Relaxed structures from a DFT study of an O vacancy near the interface of amorphous SiO2 on amorphous InGaZnO4

They can include metastable forms and reference structures, such as a clean host or a free molecule. Learned potentials proposed many of the starting structures, and made any amorphous part.

A periodic cell (Ga20In20O149Si35Zn20, charge +2), relaxed in r2SCAN:
244
Lattice="11 0 0 0 11 0 0 0 26.3236" pbc="T T T"
Si 9.393 10.08 0.094
O 4.842 10.312 0.054
O 7.704 9.99 0.226
O 9.871 0.55 0.395
O 6.8 1.905 0.382
O 4.694 3.762 0.546
O 1.652 7.458 0.481
Zn 8.932 2.132 0.582
Zn 0.547 5.783 0.645
O 2.215 2.538 0.719
Ga 6.347 0.18 0.751
O 2.187 10.464 0.8
In 5.488 5.801 0.98
O 9.649 6.003 1.066
O 10.097 9.026 1.137
O 6.763 7.447 1.166
In 8.746 7.581 1.94
Ga 0.967 8.716 1.909
Zn 3.033 3.898 2.002
In 1.92 1.017 2.191
O 9.092 3.226 2.155
O 1.116 4.734 2.242
O 6.08 10.82 2.504
O 4.329 5.409 2.685
Zn 4.634 9.41 2.703
O 2.72 8.466 2.828
Ga 10.723 3.614 2.873
O 10.975 7.484 3.092
O 0.753 10.259 3.124
O 6.034 2.859 3.168
O 0.485 2.019 3.346
O 3.529 10.943 3.336
O 3.174 2.543 3.445
Zn 7.884 2.466 3.416
Zn 3.681 7.006 3.745
O 8.209 8.583 3.68
Ga 5.572 4.514 3.811
O 7.029 5.637 3.889
Zn 7.422 10.307 3.871
In 5.042 1.235 4.015
Zn 0.792 5.91 3.959
O 8.57 0.849 4.234
O 5.159 8.239 4.223
Ga 2.255 9.866 4.158
O 10.37 4.509 4.506
In 10.648 0.618 4.677
Zn 6.865 7.428 4.832
In 9.991 8.196 4.816
O 2.439 6.152 4.952
Ga 2.548 2.213 5.162
In 8.417 4.924 5.334
O 6.178 10.925 5.282
O 1.759 0.559 5.401
O 4.776 4.607 5.469
O 7.256 3.173 5.638
O 2.687 9.021 5.697
O 8.619 6.943 5.824
O 10.622 9.847 5.794
O 4.25 1.906 5.931
Zn 5.042 9.362 5.939
O 0.236 6.986 6.091
O 1.829 3.566 6.233
Ga 3.136 4.949 6.274
In 7.893 1.228 6.372
O 10.076 1.823 6.353
Zn 10.836 3.616 6.377
Ga 1.949 7.526 6.493
Ga 5.607 3.484 6.743
O 6.213 7.961 6.856
O 9.402 4.757 7.263
In 1.972 10.469 7.257
O 3.218 6.439 7.399
Ga 10.012 6.588 7.473
O 8.132 10.463 7.475
O 6.099 1.827 7.646
O 4.254 10.126 7.587
Ga 4.479 0.95 7.68
Zn 10 9.815 7.652
O 6.434 4.899 7.798
O 3.915 3.895 7.892
Zn 5.259 6.607 7.924
Ga 7.505 8.765 7.908
O 2.716 1.243 8.221
O 1.622 8.569 8.157
O 9.223 8.076 8.261
Zn 10.305 1.617 8.397
O 8.435 2.231 8.491
Ga 2.343 3.011 8.471
O 0.301 10.954 8.487
Ga 7.896 4.036 8.623
O 0.505 3.218 8.717
O 0.442 6.079 8.687
Ga 6.787 1.475 9.428
In 2.296 6.945 9.389
O 4.459 7.555 9.503
Ga 10.774 4.666 9.634
O 6.853 9.01 9.629
O 4.997 0.705 9.71
Zn 4.784 4.093 9.809
O 8.935 5.017 9.811
In 4.779 9.589 9.757
O 6.565 3.277 10.047
Zn 0.907 9.631 10.001
O 3.075 3.047 10.263
O 3.452 5.553 10.582
O 2.825 10.086 10.703
O 7.55 0.632 10.883
In 3.099 1.1 10.919
O 10.272 10.288 10.854
In 8.334 9.59 10.956
O 1.403 7.965 11.079
Ga 8.096 5.844 11.242
O 9.704 2.446 11.33
O 0.442 4.96 11.329
O 6.267 5.86 11.283
Ga 4.707 6.791 11.318
Zn 2.289 4.285 11.555
O 8.999 7.363 11.686
Ga 10.535 0.872 11.798
O 1.238 1.546 11.887
In 7.702 2.484 11.916
O 4.749 8.58 11.995
In 0.15 6.922 12.386
O 8.105 4.494 12.538
Zn 10.249 3.914 12.565
In 2.681 8.921 12.712
O 5.758 2.754 12.828
O 7.558 9.489 12.907
O 3.598 1.278 12.99
O 4.384 5.92 13.133
In 6.126 4.774 13.324
O 9.915 0.056 13.411
O 2.409 4.198 13.493
O 2.062 6.918 13.513
Ga 5.752 9.189 13.514
Zn 8.532 7.918 13.621
O 5.892 0.188 13.669
Si 5.032 1.557 13.689
O 10.27 5.565 13.703
O 10.409 8.416 13.718
O 1.382 10.194 13.691
Zn 7.904 0.146 13.911
In 1.774 2.054 13.882
O 10.756 2.721 14.034
Si 2.996 5.664 13.989
O 8.173 2.045 14.084
Si 10.862 9.912 14.126
O 6.635 7.702 14.399
O 4.091 9.164 14.471
Si 9.445 2.557 14.979
O 4.708 2.144 15.157
Si 9.783 5.464 15.229
O 6.381 5.19 15.277
O 8.641 6.627 15.47
O 9.118 4.033 15.572
O 3.342 5.629 15.576
Si 6.979 6.627 15.592
O 10.464 10.057 15.709
O 1.768 1.801 15.857
Si 4.035 9.578 16.05
O 9.722 1.554 16.217
O 0.077 5.703 16.153
O 5.397 10.431 16.296
O 7.932 10.701 16.343
O 2.679 10.354 16.416
Si 9.535 0.004 16.614
Si 4.826 2.275 16.771
Si 2.322 0.842 16.992
O 6.568 7.176 17.048
O 4.518 3.792 17.15
Si 3.557 5.076 17.09
O 4.184 8.343 17.058
Si 6.561 0.095 17.177
O 6.298 1.699 17.203
O 3.74 1.389 17.573
Si 0.598 5.502 17.648
O 2.065 4.805 17.698
Si 5.208 7.42 17.89
O 4.338 6.085 18.095
O 1.294 0.758 18.24
O 9.867 10.751 18.166
O 0.685 6.998 18.272
O 10.524 4.632 18.498
O 6.608 10.522 18.69
Si 10.889 0.686 19.016
O 10.106 2.094 19.161
O 5.731 8.089 19.294
O 2.673 8.145 19.611
Si 10.323 3.581 19.699
Si 1.224 7.423 19.711
Si 5.919 9.626 19.84
O 4.394 10.077 20.199
O 0.143 0.088 20.488
O 0.232 8.452 20.459
O 0.672 3.526 20.59
O 1.398 6.085 20.605
O 3.155 4.047 20.704
O 9.122 4.052 20.697
O 5.347 5.541 20.789
Si 3.358 9.004 20.797
Si 1.687 4.608 21.133
O 6.705 9.714 21.245
Si 0.612 9.79 21.305
Si 4.529 4.303 21.436
O 2.21 9.775 21.611
O 4.11 7.891 21.776
O 5.242 3.002 21.934
Si 5.081 6.654 21.953
Si 8.907 3.934 22.292
O 7.727 2.897 22.629
O 6.456 6.967 22.638
O 10.902 9.77 22.735
O 1.695 4.724 22.751
O 8.938 8.016 22.814
Si 6.812 10.321 22.767
O 6.113 0.784 22.881
O 4.205 5.343 22.852
Si 6.27 2.364 23.037
O 10.274 3.481 23.01
O 8.525 5.381 22.965
O 8.401 10.586 23.004
Si 7.934 6.859 23.28
Si 9.482 9.455 23.386
Si 2.799 5.04 23.858
O 6.205 9.343 23.874
O 5.831 2.903 24.5
Si 10.674 3.463 24.585
O 2.587 6.434 24.6
O 3.02 3.708 24.734
O 0.818 2.342 24.802
O 7.739 6.914 24.889
O 9.696 9.409 24.973
O 3.094 0.949 25.122
O 2.936 9.108 25.074
O 0.052 4.934 25.205
O 9.238 3.196 25.333
Si 2.314 2.366 25.434
In 8.798 5.251 25.728
Si 2.872 7.605 25.709
In 6.307 8.462 25.692
Si 3.246 10.499 25.899
Si 6.007 3.221 26.091
O 4.415 7.286 26.2
O 6.935 4.558 26.307

A periodic cell (Ga20In20O149Si35Zn20, charge +2), relaxed in r2SCAN:
244
Lattice="11 0 0 0 11 0 0 0 26.3236" pbc="T T T"
O 7.675 9.969 0.186
Si 9.367 10.09 0.152
O 6.762 1.891 0.401
O 1.551 7.463 0.435
O 9.81 0.551 0.54
O 4.662 3.749 0.529
Zn 8.87 2.144 0.649
Zn 0.462 5.776 0.636
Ga 6.32 0.152 0.725
O 2.212 2.546 0.731
O 2.192 10.482 0.778
In 5.393 5.794 0.904
O 9.554 6.016 1.011
O 6.631 7.462 1.127
O 10.023 9.003 1.191
In 8.618 7.559 1.903
Ga 0.906 8.667 1.918
Zn 2.98 3.901 2.027
In 1.896 1.001 2.181
O 9.04 3.251 2.208
O 1.063 4.729 2.232
O 6.041 10.784 2.476
O 4.295 5.397 2.662
Zn 4.606 9.379 2.697
O 2.688 8.438 2.809
Ga 10.692 3.599 2.887
O 10.956 7.439 3.093
O 0.731 10.234 3.11
O 5.999 2.845 3.161
O 0.454 1.999 3.33
O 3.502 10.92 3.33
O 3.138 2.528 3.45
Zn 7.848 2.471 3.475
Zn 3.654 6.987 3.734
O 8.158 8.555 3.663
Ga 5.551 4.512 3.781
Zn 7.394 10.294 3.849
O 7.01 5.631 3.884
In 5.012 1.217 4
Zn 0.774 5.888 3.972
Ga 2.229 9.838 4.142
O 8.545 0.825 4.234
O 5.125 8.218 4.227
O 10.364 4.49 4.527
In 10.626 0.598 4.662
Zn 6.835 7.414 4.839
In 9.957 8.172 4.787
O 2.424 6.129 4.953
Ga 2.528 2.192 5.17
In 8.403 4.921 5.329
O 6.154 10.909 5.266
O 1.731 0.542 5.399
O 4.765 4.589 5.45
O 7.26 3.153 5.612
O 2.665 9.008 5.69
O 8.598 6.936 5.822
O 10.579 9.824 5.768
O 4.235 1.887 5.926
Zn 5.023 9.352 5.933
O 0.219 6.98 6.085
O 10.062 1.802 6.349
O 1.82 3.548 6.252
Ga 3.133 4.934 6.272
In 7.883 1.205 6.368
Zn 10.819 3.597 6.383
Ga 1.933 7.511 6.491
Ga 5.605 3.475 6.724
O 6.202 7.958 6.857
O 9.387 4.75 7.261
In 1.969 10.457 7.254
O 3.212 6.429 7.395
Ga 10.007 6.577 7.472
O 8.121 10.454 7.485
O 6.096 1.823 7.632
Zn 9.992 9.796 7.63
O 4.244 10.119 7.583
Ga 4.473 0.945 7.674
O 6.436 4.892 7.769
O 3.916 3.884 7.882
Zn 5.251 6.596 7.915
Ga 7.497 8.754 7.911
O 2.709 1.233 8.22
O 1.616 8.557 8.154
O 9.215 8.063 8.261
Zn 10.294 1.599 8.393
O 8.429 2.229 8.49
Ga 2.33 3.004 8.452
O 0.289 10.934 8.476
Ga 7.897 4.04 8.611
O 0.492 3.204 8.719
O 0.443 6.064 8.683
Ga 6.785 1.484 9.422
In 2.296 6.939 9.389
O 4.462 7.553 9.497
Ga 10.776 4.656 9.641
O 6.854 9.005 9.636
O 4.999 0.706 9.699
Zn 4.773 4.082 9.797
O 8.937 5.014 9.807
In 4.779 9.588 9.754
O 6.561 3.286 10.038
Zn 0.904 9.627 9.999
O 3.061 3.049 10.249
O 3.465 5.55 10.579
O 2.826 10.089 10.699
O 7.551 0.646 10.879
In 3.099 1.104 10.909
In 8.338 9.611 10.948
O 10.28 10.298 10.864
O 1.409 7.964 11.079
Ga 8.118 5.853 11.24
O 9.719 2.451 11.342
O 0.443 4.963 11.335
O 6.291 5.877 11.291
Ga 4.722 6.794 11.309
Zn 2.293 4.288 11.552
O 9.028 7.363 11.696
Ga 10.548 0.878 11.813
O 1.25 1.552 11.894
In 7.717 2.496 11.912
O 4.759 8.588 11.986
In 0.163 6.927 12.401
O 8.137 4.507 12.542
Zn 10.259 3.925 12.586
In 2.694 8.927 12.709
O 5.78 2.768 12.82
O 7.576 9.501 12.903
O 3.616 1.294 12.976
O 4.401 5.929 13.122
In 6.147 4.789 13.317
O 9.931 0.062 13.429
O 2.427 4.21 13.491
O 2.082 6.929 13.515
Ga 5.767 9.197 13.503
Zn 8.549 7.933 13.618
O 5.909 0.197 13.654
Si 5.051 1.568 13.675
O 10.333 5.564 13.75
O 10.426 8.424 13.74
O 1.4 10.2 13.694
Zn 7.92 0.159 13.913
In 1.795 2.068 13.879
O 10.771 2.725 14.047
Si 3.018 5.675 13.983
O 8.19 2.057 14.098
Si 10.883 9.921 14.143
O 6.645 7.703 14.375
O 4.113 9.162 14.473
Si 9.462 2.567 14.994
O 4.733 2.151 15.146
O 6.397 5.198 15.271
Si 9.8 5.48 15.261
O 8.648 6.64 15.457
O 9.144 4.044 15.595
O 3.375 5.646 15.569
Si 6.988 6.64 15.577
O 10.504 10.079 15.73
O 1.807 1.83 15.855
Si 4.062 9.587 16.05
O 9.742 1.573 16.24
O 0.041 5.752 16.248
O 5.434 10.432 16.279
O 2.711 10.377 16.403
O 7.969 10.701 16.365
Si 9.568 0.021 16.637
Si 4.866 2.287 16.756
Si 2.363 0.864 16.982
O 6.579 7.204 17.026
O 4.564 3.806 17.128
Si 3.605 5.09 17.08
O 4.194 8.367 17.082
Si 6.586 0.099 17.177
O 6.335 1.706 17.185
O 3.783 1.404 17.565
O 2.108 4.82 17.68
Si 0.648 5.526 17.701
Si 5.235 7.443 17.896
O 4.38 6.094 18.094
O 1.338 0.789 18.231
O 9.908 10.779 18.191
O 0.789 7.005 18.361
O 10.66 4.624 18.623
O 6.604 10.539 18.691
Si 10.96 0.676 19.043
O 10.199 2.089 19.272
O 5.785 8.094 19.29
Si 10.403 3.574 19.812
Si 1.335 7.405 19.805
O 2.796 8.09 19.758
Si 5.987 9.614 19.863
O 3.244 3.871 20.128
O 4.486 10.037 20.334
O 0.272 0.031 20.48
O 0.342 8.398 20.592
O 1.491 6.02 20.665
O 0.732 3.505 20.775
O 9.18 4.077 20.755
Si 1.93 4.516 20.865
Si 3.478 8.949 20.96
O 5.083 5.488 21.079
O 6.864 9.747 21.209
Si 4.3 4.125 21.312
Si 0.718 9.78 21.377
O 2.305 9.751 21.717
O 5.054 2.935 21.996
O 4.206 7.871 21.968
Si 8.908 3.957 22.343
O 2.849 4.58 22.339
Si 5.168 6.617 22.255
O 6.709 6.997 22.339
O 7.607 3.043 22.593
Si 6.876 10.323 22.742
O 6.177 0.791 22.837
O 10.975 9.861 22.785
O 9.102 8.035 22.903
Si 6.207 2.373 23.026
O 10.249 3.407 23.051
O 8.655 5.406 23.08
O 8.447 10.592 23.073
Si 8.021 6.91 23.256
Si 9.571 9.503 23.451
O 4.678 5.739 23.592
O 6.21 9.313 23.79
Si 3.187 5.138 23.939
O 5.783 2.844 24.511
O 2.379 6.412 24.515
Si 10.63 3.415 24.636
O 0.822 2.344 24.829
O 2.99 3.767 24.753
O 7.656 6.945 24.84
O 2.858 9.117 25.032
O 9.795 9.491 25.035
O 3.098 0.977 25.11
O 10.97 4.909 25.207
Si 2.323 2.395 25.446
O 9.191 3.14 25.364
Si 2.746 7.596 25.631
In 6.218 8.463 25.632
In 8.74 5.247 25.651
Si 3.219 10.502 25.858
Si 5.981 3.202 26.089
O 4.282 7.247 26.125
O 6.896 4.551 26.278
O 4.831 10.285 26.295

A periodic cell (Ga20In20O149Si35Zn20), relaxed in r2SCAN:
244
Lattice="11 0 0 0 11 0 0 0 26.3236" pbc="T T T"
O 4.813 10.301 0.007
Si 9.356 10.076 0.106
O 7.666 9.98 0.176
O 9.833 0.54 0.438
O 6.794 1.898 0.428
O 1.563 7.498 0.493
Zn 8.904 2.136 0.574
O 4.702 3.728 0.586
Zn 0.482 5.796 0.592
Ga 6.32 0.162 0.724
O 2.2 2.53 0.734
O 2.172 10.464 0.796
In 5.42 5.801 0.906
O 9.573 6.024 0.988
O 6.66 7.474 1.127
O 10.022 9.023 1.173
In 8.64 7.561 1.899
Ga 0.911 8.701 1.907
Zn 3.015 3.897 1.982
O 9.084 3.233 2.149
In 1.903 1.01 2.18
O 1.085 4.745 2.203
O 6.046 10.802 2.482
O 4.299 5.415 2.662
Zn 4.606 9.39 2.675
O 2.69 8.459 2.828
Ga 10.717 3.613 2.853
O 10.953 7.466 3.087
O 0.726 10.253 3.119
O 6.023 2.86 3.18
O 0.48 2.023 3.349
O 3.505 10.937 3.332
O 3.162 2.549 3.444
Zn 7.87 2.457 3.383
Zn 3.663 7 3.724
O 8.164 8.562 3.667
Ga 5.55 4.528 3.777
Zn 7.396 10.299 3.844
O 7.012 5.647 3.873
Zn 0.792 5.906 3.918
In 5.02 1.232 3.998
Ga 2.233 9.85 4.142
O 8.547 0.841 4.212
O 5.128 8.24 4.225
O 10.372 4.507 4.497
In 10.624 0.608 4.655
Zn 6.837 7.426 4.828
In 9.96 8.182 4.787
O 2.418 6.15 4.946
Ga 2.522 2.208 5.148
In 8.41 4.922 5.298
O 6.167 10.929 5.272
O 1.728 0.558 5.399
O 4.765 4.609 5.451
O 7.249 3.18 5.653
O 2.659 9.025 5.697
O 8.601 6.936 5.83
O 10.573 9.84 5.775
O 4.223 1.896 5.924
Zn 5.024 9.367 5.925
O 0.214 6.996 6.091
O 1.815 3.557 6.248
In 7.866 1.217 6.348
O 10.052 1.818 6.338
Zn 10.813 3.611 6.346
Ga 3.125 4.948 6.259
Ga 1.928 7.522 6.483
Ga 5.605 3.494 6.726
O 6.197 7.97 6.852
In 1.955 10.473 7.248
O 9.382 4.753 7.254
O 3.203 6.439 7.391
Ga 9.985 6.59 7.459
O 8.105 10.478 7.501
O 6.082 1.833 7.639
Zn 9.976 9.814 7.63
O 4.242 10.132 7.58
Ga 4.461 0.959 7.661
O 6.41 4.904 7.809
O 3.905 3.893 7.876
Zn 5.243 6.612 7.911
Ga 7.487 8.768 7.907
O 2.702 1.24 8.236
O 1.611 8.574 8.16
O 9.204 8.078 8.269
Zn 10.286 1.617 8.374
Ga 2.321 3.017 8.44
O 8.422 2.238 8.492
O 0.278 10.951 8.476
Ga 7.901 4.049 8.59
O 0.485 3.211 8.723
O 0.425 6.083 8.682
Ga 6.781 1.486 9.413
In 2.283 6.943 9.38
O 4.446 7.566 9.493
Ga 10.768 4.667 9.629
O 6.839 9.002 9.635
O 4.992 0.715 9.708
In 4.768 9.601 9.74
Zn 4.774 4.095 9.772
O 8.928 5.02 9.803
O 6.556 3.285 10.049
Zn 0.897 9.628 9.979
O 3.056 3.063 10.243
O 3.457 5.559 10.574
O 2.814 10.096 10.702
O 7.549 0.646 10.875
In 3.09 1.115 10.89
In 8.332 9.608 10.932
O 10.277 10.291 10.867
O 1.397 7.971 11.075
Ga 8.107 5.859 11.229
O 9.707 2.455 11.34
O 0.433 4.97 11.329
O 6.282 5.896 11.296
Ga 4.708 6.808 11.296
Zn 2.285 4.296 11.54
O 9.015 7.37 11.692
Ga 10.538 0.88 11.795
O 1.239 1.556 11.888
In 7.699 2.506 11.892
O 4.75 8.596 11.983
In 0.149 6.935 12.389
O 8.122 4.511 12.53
Zn 10.246 3.93 12.572
In 2.679 8.941 12.691
O 5.765 2.775 12.823
O 7.565 9.505 12.894
O 3.602 1.298 12.967
O 4.384 5.94 13.113
In 6.131 4.8 13.298
O 9.923 0.074 13.42
O 2.414 4.217 13.483
O 2.063 6.938 13.508
Ga 5.755 9.207 13.495
O 5.898 0.204 13.646
Zn 8.535 7.937 13.613
Si 5.034 1.572 13.67
O 10.301 5.576 13.728
O 10.411 8.433 13.734
O 1.387 10.206 13.698
Zn 7.911 0.167 13.886
In 1.781 2.07 13.872
O 10.761 2.74 14.043
Si 3.002 5.685 13.972
O 8.178 2.062 14.081
Si 10.868 9.929 14.137
O 6.634 7.723 14.387
O 4.096 9.187 14.457
Si 9.445 2.575 14.98
O 4.707 2.142 15.142
Si 9.786 5.482 15.246
O 6.388 5.204 15.251
O 8.637 6.646 15.455
O 9.115 4.051 15.573
O 3.363 5.663 15.553
Si 6.976 6.643 15.575
O 10.479 10.087 15.721
O 1.781 1.817 15.846
Si 4.049 9.594 16.039
O 9.721 1.58 16.225
O 0.045 5.732 16.208
O 5.415 10.441 16.28
O 2.7 10.378 16.409
O 7.948 10.709 16.362
Si 9.546 0.03 16.63
Si 4.847 2.294 16.753
Si 2.341 0.865 16.986
O 6.566 7.183 17.032
O 4.19 8.352 17.037
O 4.55 3.82 17.093
Si 3.575 5.094 17.062
Si 6.567 0.109 17.178
O 6.318 1.716 17.17
O 3.759 1.418 17.562
O 2.085 4.788 17.636
Si 0.628 5.504 17.68
Si 5.213 7.441 17.888
O 4.345 6.099 18.075
O 1.313 0.781 18.228
O 9.884 10.785 18.178
O 0.768 6.996 18.302
O 10.599 4.609 18.552
O 6.582 10.558 18.692
Si 10.934 0.675 19.047
O 10.179 2.086 19.267
O 5.761 8.121 19.262
O 2.756 8.172 19.644
Si 1.354 7.367 19.748
Si 10.409 3.587 19.789
Si 5.953 9.632 19.863
O 3.232 3.805 20.349
O 4.45 10.055 20.316
O 1.623 5.99 20.527
O 0.225 10.977 20.461
Si 4.84 3.891 20.619
O 0.331 8.328 20.559
O 0.732 3.54 20.696
O 9.165 4.084 20.721
O 5.071 5.5 20.875
Si 3.437 8.942 20.905
Si 1.957 4.504 21.042
O 6.827 9.757 21.207
Si 0.677 9.713 21.345
O 2.262 9.722 21.69
O 4.146 7.83 21.862
O 5.077 3.098 22.044
Si 5.038 6.502 22.131
Si 8.9 3.954 22.311
O 6.566 6.94 22.372
O 7.644 2.998 22.596
O 2.13 4.667 22.635
O 10.914 9.779 22.745
Si 6.834 10.36 22.738
O 6.139 0.825 22.8
O 8.968 8.028 22.841
Si 6.186 2.42 23
O 10.257 3.437 23.011
O 8.603 5.401 23.046
O 8.415 10.604 23.06
Si 7.912 6.88 23.221
O 4.473 5.666 23.429
Si 9.498 9.464 23.41
O 6.176 9.361 23.8
Si 3.01 5.093 23.904
O 5.82 2.821 24.532
Si 10.645 3.446 24.587
O 2.366 6.382 24.673
O 0.818 2.363 24.82
O 3.034 3.749 24.828
O 7.614 6.932 24.823
O 9.732 9.419 24.997
O 3.069 0.959 25.122
O 2.862 9.11 25.056
O 10.965 4.937 25.178
O 9.203 3.164 25.318
Si 2.321 2.401 25.439
In 8.746 5.263 25.622
In 6.21 8.463 25.62
Si 2.764 7.594 25.683
Si 3.206 10.498 25.875
Si 6 3.2 26.096
O 4.314 7.287 26.172
O 6.911 4.554 26.28

A periodic cell (Ga20In20O149Si35Zn20), relaxed in r2SCAN:
244
Lattice="11 0 0 0 11 0 0 0 26.3236" pbc="T T T"
Si 9.342 10.083 0.121
O 4.785 10.302 0.059
O 7.652 9.983 0.192
O 9.812 0.553 0.43
O 6.775 1.901 0.418
O 1.565 7.499 0.506
Zn 8.885 2.15 0.593
O 4.687 3.742 0.577
Zn 0.484 5.802 0.598
Ga 6.309 0.17 0.738
O 2.195 2.533 0.743
O 2.133 10.458 0.809
In 5.422 5.806 0.917
O 9.578 6.032 1.008
O 6.669 7.475 1.143
O 10.019 9.044 1.195
In 8.651 7.569 1.926
Ga 0.924 8.728 1.908
Zn 3.024 3.902 1.989
In 1.911 1.021 2.198
O 9.085 3.235 2.173
O 1.092 4.753 2.208
O 6.066 10.816 2.501
O 4.315 5.421 2.674
Zn 4.624 9.403 2.676
O 2.707 8.474 2.828
Ga 10.72 3.627 2.865
O 10.968 7.489 3.098
O 0.741 10.269 3.144
O 6.035 2.872 3.18
O 3.52 10.952 3.332
O 0.491 2.041 3.361
Zn 7.885 2.477 3.441
O 3.179 2.563 3.458
Zn 3.682 7.014 3.726
O 8.176 8.567 3.695
Ga 5.573 4.54 3.786
O 7.035 5.66 3.9
Zn 0.814 5.926 3.913
Zn 7.411 10.308 3.865
In 5.038 1.243 4.009
Ga 2.258 9.857 4.146
O 8.57 0.842 4.238
O 5.144 8.253 4.228
O 10.382 4.537 4.503
In 10.651 0.622 4.67
In 9.979 8.197 4.807
O 2.437 6.169 4.945
Zn 6.845 7.433 4.853
Ga 2.554 2.238 5.17
In 8.423 4.94 5.341
O 6.174 10.936 5.287
O 1.762 0.587 5.419
O 4.792 4.62 5.459
O 7.284 3.173 5.631
O 2.688 9.041 5.704
O 10.596 9.856 5.795
O 4.259 1.926 5.948
O 8.621 6.955 5.869
Zn 5.029 9.37 5.932
O 0.23 7.006 6.108
O 10.091 1.864 6.33
O 1.855 3.588 6.266
Zn 10.861 3.656 6.328
Ga 3.161 4.981 6.269
In 7.899 1.226 6.365
Ga 1.944 7.542 6.487
Ga 5.638 3.502 6.732
O 6.201 7.97 6.869
O 9.422 4.76 7.287
In 2.003 10.506 7.257
O 3.195 6.456 7.404
Ga 9.997 6.617 7.479
O 8.139 10.489 7.505
O 4.252 10.171 7.577
Ga 4.512 0.99 7.679
O 6.137 1.846 7.663
Zn 10.013 9.834 7.658
O 6.486 4.891 7.778
O 3.969 3.943 7.905
Ga 7.505 8.784 7.892
Zn 5.302 6.619 8.01
O 1.597 8.61 8.157
O 2.76 1.28 8.297
Zn 10.362 1.665 8.334
O 9.215 8.104 8.297
O 8.482 2.217 8.51
Ga 2.403 3.072 8.497
O 0.326 10.994 8.47
Ga 7.949 4.033 8.607
O 0.396 6.124 8.73
O 0.561 3.237 8.771
In 2.262 6.976 9.384
Ga 6.853 1.454 9.455
O 4.364 7.638 9.464
O 6.83 9.044 9.607
O 5.06 0.708 9.732
Ga 10.779 4.676 9.655
In 4.769 9.621 9.729
Zn 4.909 4.235 9.794
O 8.943 4.951 9.89
Zn 0.907 9.652 9.959
O 6.622 3.251 10.057
O 3.175 3.097 10.284
O 3.413 5.629 10.59
O 6.204 5.944 10.607
O 2.827 10.109 10.717
In 3.107 1.133 10.842
O 10.241 10.287 10.786
In 8.325 9.546 10.922
O 7.639 0.681 10.976
O 1.359 8.022 11.086
Ga 7.939 5.87 11.173
Ga 4.737 6.809 11.249
O 0.527 4.977 11.323
O 9.724 2.551 11.399
Zn 2.396 4.294 11.588
Ga 10.458 0.886 11.679
O 8.943 7.331 11.666
O 1.2 1.488 11.828
In 7.704 2.657 11.888
O 4.766 8.56 11.999
In 0.148 6.899 12.347
Zn 10.59 3.836 12.61
O 7.768 4.675 12.587
In 2.682 8.955 12.67
O 5.712 2.692 12.848
O 7.553 9.442 12.883
O 3.575 1.148 12.963
O 4.501 5.902 13.086
O 9.905 0.061 13.341
O 2.46 4.254 13.496
O 2.13 6.962 13.461
Ga 5.748 9.153 13.524
Zn 8.52 7.866 13.582
O 5.887 0.131 13.668
Zn 7.886 0.206 13.661
Si 4.991 1.473 13.676
In 6.004 4.589 13.666
O 10.28 5.508 13.668
O 10.418 8.411 13.673
O 1.353 10.253 13.735
In 1.679 1.577 13.882
Si 3.061 5.704 13.935
O 8.178 2.08 14.037
O 10.817 2.641 14.1
Si 10.805 9.914 14.101
O 6.615 7.674 14.415
O 4.069 9.161 14.476
Si 9.446 2.535 14.967
O 4.679 2.073 15.142
Si 9.797 5.448 15.205
O 8.662 6.628 15.414
O 9.122 4.022 15.538
O 6.389 5.215 15.514
O 3.457 5.711 15.518
Si 7.012 6.674 15.648
O 10.391 10.058 15.671
O 1.766 1.703 15.866
Si 4.034 9.537 16.067
O 9.657 1.539 16.219
O 0.051 5.713 16.168
O 5.375 10.416 16.31
O 7.904 10.651 16.431
O 2.672 10.291 16.465
Si 9.489 10.99 16.631
Si 4.808 2.24 16.758
Si 2.326 0.785 17.035
O 4.491 3.766 17.048
Si 3.621 5.111 17.025
O 6.663 7.301 17.086
O 4.208 8.293 17.055
Si 6.53 0.08 17.21
O 6.288 1.69 17.174
O 3.743 1.359 17.587
O 2.121 4.87 17.598
Si 0.634 5.509 17.65
Si 5.269 7.434 17.917
O 4.471 6.044 18.048
O 9.896 10.746 18.163
O 1.32 0.731 18.29
O 0.709 6.999 18.291
O 10.639 4.569 18.517
O 6.527 10.559 18.734
Si 10.911 0.645 19.059
O 10.167 2.066 19.245
O 5.747 8.108 19.316
O 2.712 8.141 19.649
Si 1.299 7.353 19.744
Si 10.42 3.566 19.768
Si 5.916 9.627 19.906
O 3.226 3.829 20.343
O 4.404 10.032 20.338
O 1.552 5.966 20.509
O 0.156 10.96 20.487
Si 4.837 3.896 20.61
O 0.283 8.315 20.561
O 0.736 3.499 20.687
O 9.183 4.08 20.701
O 5.079 5.502 20.88
Si 3.39 8.914 20.912
Si 1.937 4.495 21.039
O 6.789 9.766 21.247
Si 0.631 9.695 21.358
O 2.216 9.7 21.689
O 4.098 7.806 21.874
O 5.065 3.1 22.037
Si 5.016 6.495 22.14
Si 8.897 3.958 22.29
O 6.532 6.964 22.397
O 7.639 2.999 22.566
O 2.109 4.679 22.631
O 6.123 0.84 22.829
O 8.937 8.033 22.85
O 10.888 9.762 22.768
Si 6.809 10.373 22.774
Si 6.18 2.439 22.997
O 10.245 3.445 23.014
O 8.583 5.406 23.008
O 8.393 10.607 23.09
Si 7.891 6.873 23.223
O 4.458 5.648 23.433
Si 9.471 9.459 23.433
O 6.144 9.381 23.839
Si 2.993 5.084 23.906
O 5.828 2.865 24.525
Si 10.625 3.45 24.593
O 2.362 6.372 24.689
O 0.795 2.364 24.834
O 3.015 3.734 24.819
O 7.604 6.914 24.828
O 9.708 9.403 25.018
O 3.047 0.95 25.139
O 2.856 9.106 25.072
O 10.949 4.941 25.186
O 9.184 3.172 25.325
Si 2.301 2.395 25.448
In 8.742 5.269 25.647
In 6.213 8.46 25.641
Si 2.764 7.588 25.693
Si 3.184 10.492 25.899
Si 5.992 3.212 26.098
O 4.316 7.286 26.178
O 6.914 4.555 26.314
